Relaxed structures from a DFT study of one Bi atom on free-standing pristine monolayer 1T-SnS2

They can include metastable forms and reference structures, such as a clean host or a free molecule. Learned potentials proposed many of the starting structures, and made any amorphous part.

A slab (BiS32Sn16, net moment 1 μB), relaxed in r2SCAN+rVV10:
49
Lattice="14.6204 0 0 -7.3102 12.6617 0 0 0 17" pbc="T T F"
S 4.575 2.643 6.121
S 8.187 2.662 6.098
S 2.739 5.813 6.138
S 6.396 5.762 6.098
S 4.553 8.973 6.117
S -0.909 12.131 6.138
S 2.736 12.121 6.117
S 0.894 2.672 6.15
S 11.932 2.658 6.189
S -0.921 5.791 6.177
S 10.064 5.813 6.162
S -2.758 8.972 6.177
S 0.934 8.983 6.157
S 8.265 9.008 6.189
S -4.552 12.103 6.15
S 6.441 12.162 6.206
Sn 4.533 11.061 7.501
Sn -0.859 1.638 7.626
Sn 2.766 1.6 7.606
Sn 6.382 1.579 7.594
Sn 9.965 1.638 7.552
Sn 4.556 4.741 7.594
Sn 0.923 4.772 7.632
Sn 8.233 4.755 7.603
Sn 6.399 7.814 7.551
Sn -0.909 7.919 7.64
Sn 2.738 7.91 7.614
Sn -6.323 11.102 7.626
Sn -2.718 11.078 7.632
Sn 0.907 11.081 7.614
Sn -2.739 4.765 7.652
Sn -4.555 7.911 7.652
S 6.396 3.695 9.046
S 0.932 0.541 9.132
S 4.609 0.532 9.082
S 8.181 0.523 9.068
S 11.938 0.536 9.143
S -0.9 3.715 9.118
S 2.763 3.729 9.082
S 10.03 3.732 9.09
S 4.542 6.827 9.068
S 8.244 6.824 9.089
S -2.752 6.854 9.121
S 0.949 6.866 9.103
S -4.545 10.029 9.118
S 2.771 10.043 9.067
S -0.891 10.054 9.103
S 6.431 10.074 9.143
Bi 5.92 11.86 10.902

A slab (BiS32Sn16, net moment 1 μB), relaxed in r2SCAN+rVV10:
49
Lattice="14.6204 0 0 -7.3102 12.6617 0 0 0 17" pbc="T T F"
S 8.221 8.725 6.217
S 6.149 12.25 6.263
S -4.327 12.251 6.262
S 8.221 2.636 6.394
S 4.599 2.662 6.4
S 11.845 2.662 6.398
S 6.389 5.765 6.394
S 10.054 5.765 6.393
S -0.885 12.133 6.426
S 2.709 12.132 6.426
S 0.911 2.616 6.471
S -0.893 5.812 6.451
S 2.716 5.811 6.452
S 0.912 8.949 6.473
S -2.751 9.003 6.472
S 4.573 9.004 6.473
Sn 8.221 11.056 7.305
Sn 2.823 1.604 7.831
Sn 13.62 1.603 7.83
Sn 6.42 7.841 7.832
Sn 10.023 7.84 7.831
Sn 6.418 1.591 7.884
Sn 10.025 1.591 7.882
Sn 8.222 4.717 7.867
Sn -2.744 4.752 7.894
Sn 0.911 4.758 7.927
Sn 4.567 4.752 7.895
Sn -0.915 7.908 7.944
Sn 2.738 7.909 7.945
Sn -2.696 11.125 7.866
Sn 0.912 11.075 7.924
Sn 4.519 11.124 7.868
S 8.222 6.811 9.335
S 4.574 0.516 9.356
S 11.87 0.517 9.355
S 8.222 0.551 9.374
S -0.926 3.683 9.354
S 2.749 3.683 9.356
S 6.414 3.683 9.353
S 10.03 3.683 9.351
S -2.77 6.844 9.367
S 0.912 6.846 9.415
S 4.592 6.844 9.368
S -4.523 9.968 9.434
S -0.937 10.044 9.387
S 2.761 10.044 9.389
S 6.347 9.968 9.435
S 0.911 0.686 9.465
Bi -6.395 11.21 10.783

A slab (BiS32Sn16, net moment 1 μB), relaxed in r2SCAN+rVV10:
49
Lattice="14.6204 0 0 -7.3102 12.6617 0 0 0 17" pbc="T T F"
S 0.941 2.669 6.117
S 4.644 2.68 6.098
S 8.225 2.679 6.099
S 11.927 2.673 6.112
S 2.77 5.821 6.14
S 6.432 5.816 6.122
S 10.094 5.823 6.136
S -0.878 5.802 6.156
S -2.716 9.003 6.177
S 0.958 9.002 6.179
S 4.567 8.99 6.153
S 8.296 8.991 6.151
S -4.548 12.103 6.193
S -0.88 12.139 6.164
S 2.787 12.096 6.189
S 6.43 12.1 6.206
Sn -0.88 1.643 7.497
Sn 2.868 1.653 7.55
Sn 6.434 1.593 7.604
Sn 10.001 1.65 7.553
Sn -2.709 4.774 7.611
Sn 0.951 4.774 7.615
Sn 4.607 4.783 7.595
Sn 8.258 4.783 7.593
Sn -4.519 7.914 7.631
Sn -0.879 7.928 7.641
Sn 2.762 7.914 7.634
Sn 6.431 7.904 7.608
Sn -6.345 11.024 7.628
Sn 4.584 11.024 7.628
Sn -2.696 11.089 7.653
Sn 0.938 11.09 7.653
S 6.432 3.713 9.047
S 0.926 0.493 9.141
S 8.216 0.547 9.091
S 11.937 0.492 9.144
S 4.644 0.551 9.089
S -0.878 3.679 9.066
S 2.792 3.75 9.068
S 10.073 3.756 9.068
S -2.719 6.845 9.102
S 0.962 6.844 9.105
S 4.585 6.841 9.084
S 8.278 6.843 9.082
S -4.524 10.02 9.118
S 2.766 10.02 9.12
S 6.43 10.022 9.133
S -0.879 10.055 9.122
Bi 13.748 0.06 10.902

A slab (BiS32Sn16, net moment 1 μB), relaxed in r2SCAN+rVV10:
49
Lattice="14.6204 0 0 -7.3102 12.6617 0 0 0 17" pbc="T T F"
S 1.147 2.798 6.172
S 11.642 2.801 6.175
S 6.397 11.832 6.205
S 4.63 2.656 6.37
S 8.158 2.657 6.371
S -0.919 5.776 6.414
S 2.772 5.847 6.38
S 6.394 5.793 6.375
S 10.016 5.848 6.381
S 4.538 8.928 6.386
S 8.252 8.927 6.387
S -2.747 8.98 6.426
S 0.915 8.982 6.425
S -4.593 12.118 6.418
S -0.914 12.124 6.417
S 2.756 12.119 6.418
Bi -0.912 1.602 7.325
Sn 2.801 1.633 7.796
Sn 9.988 1.633 7.792
Sn 0.978 4.78 7.808
Sn 11.812 4.78 7.805
Sn 4.576 11.009 7.813
Sn 8.215 11.007 7.812
Sn 6.395 1.584 7.876
Sn 4.589 4.764 7.851
Sn 8.201 4.765 7.857
Sn -4.57 7.914 7.888
Sn -0.916 7.919 7.899
Sn 2.739 7.915 7.885
Sn 6.394 7.889 7.862
Sn -2.735 11.078 7.892
Sn 0.903 11.077 7.892
S 0.948 0.505 9.32
S 4.574 0.544 9.329
S 8.218 0.542 9.327
S 11.835 0.504 9.323
S -0.916 3.718 9.31
S 2.748 3.721 9.305
S 6.393 3.708 9.332
S 10.052 3.718 9.305
S -2.769 6.829 9.341
S 0.939 6.835 9.341
S 4.569 6.846 9.341
S 8.221 6.849 9.344
S -4.594 10.03 9.336
S 2.76 10.03 9.334
S 6.399 10.049 9.317
S -0.914 10.042 9.375
Sn 13.694 1.508 10.828

A slab (BiS32Sn16, net moment 1 μB), relaxed in r2SCAN+rVV10:
49
Lattice="14.6204 0 0 -7.3102 12.6617 0 0 0 17" pbc="T T F"
Bi -0.901 1.639 6.573
S 1.358 2.89 7.149
S 11.438 2.881 7.163
S 6.391 11.663 7.199
S -0.921 5.772 7.407
S 2.79 5.86 7.444
S 10.004 5.858 7.44
S 4.526 8.917 7.448
S 8.259 8.919 7.445
S -4.577 12.115 7.43
S 2.733 12.114 7.436
S 8.138 2.649 7.455
S 4.652 2.655 7.455
S 6.39 5.788 7.462
S -2.755 8.974 7.456
S 0.923 8.977 7.46
S -0.914 12.133 7.471
Sn 0.965 4.803 8.84
Sn 11.824 4.801 8.837
Sn 2.82 1.595 8.864
Sn 9.968 1.594 8.869
Sn 4.587 4.761 8.943
Sn 8.202 4.76 8.94
Sn -0.917 7.926 8.913
Sn 2.745 7.91 8.947
Sn 6.395 7.897 8.939
Sn 10.043 7.909 8.941
Sn 4.539 11.011 8.864
Sn 8.247 11.011 8.858
Sn -2.728 11.067 8.924
Sn 0.893 11.067 8.927
Sn 6.394 1.589 8.959
Sn 13.703 1.576 9.434
S 0.998 0.461 10.405
S 4.571 0.518 10.396
S 8.217 0.514 10.398
S 11.791 0.467 10.412
S 2.722 3.71 10.35
S 6.393 3.706 10.427
S 10.077 3.711 10.35
S -0.919 3.81 10.378
S -2.749 6.835 10.374
S 0.917 6.84 10.378
S 4.563 6.85 10.422
S 8.227 6.853 10.42
S -4.577 10.034 10.384
S -0.915 10.03 10.408
S 2.739 10.034 10.39
S 6.402 10.067 10.356

A slab (BiS32Sn16, net moment 1 μB), relaxed in r2SCAN+rVV10:
49
Lattice="14.6204 0 0 -7.3102 12.6617 0 0 0 17" pbc="T T F"
Bi 12.362 0.81 6.101
S 0.896 2.629 7.93
S 4.557 2.618 7.895
S 8.21 2.642 7.883
S 11.85 2.597 7.857
S -0.875 5.846 7.929
S 2.717 5.807 7.895
S 6.418 5.818 7.877
S 10.042 5.849 7.908
S 0.904 8.944 7.919
S 8.257 8.94 7.908
S 4.564 8.957 7.883
S -4.515 12.15 7.929
S -0.942 12.141 7.919
S 2.731 12.131 7.872
S 6.345 12.134 7.857
S -2.73 8.977 7.951
Sn 8.221 4.761 9.347
Sn 6.405 7.908 9.347
Sn 2.759 1.591 9.383
Sn 6.383 1.594 9.369
Sn 9.988 1.57 9.377
Sn 0.927 4.762 9.382
Sn 4.575 4.754 9.358
Sn -2.733 4.859 9.446
Sn -4.566 7.917 9.394
Sn -0.89 7.931 9.405
Sn 2.742 7.899 9.369
Sn -6.299 11.034 9.445
Sn 4.525 11.033 9.376
Sn -2.716 11.094 9.405
Sn 0.899 11.072 9.398
Sn -0.868 1.612 9.498
S 11.845 0.51 10.795
S 2.73 3.689 10.84
S 6.422 3.701 10.822
S 10.022 3.666 10.81
S 4.587 6.88 10.822
S 8.223 6.86 10.835
S 6.356 10.015 10.809
S 0.931 0.55 10.88
S 4.573 0.542 10.861
S 8.216 0.571 10.853
S -0.888 3.7 10.88
S -2.731 6.91 10.899
S 0.926 6.857 10.861
S -4.521 10.01 10.899
S -0.909 10.029 10.88
S 2.773 9.999 10.852
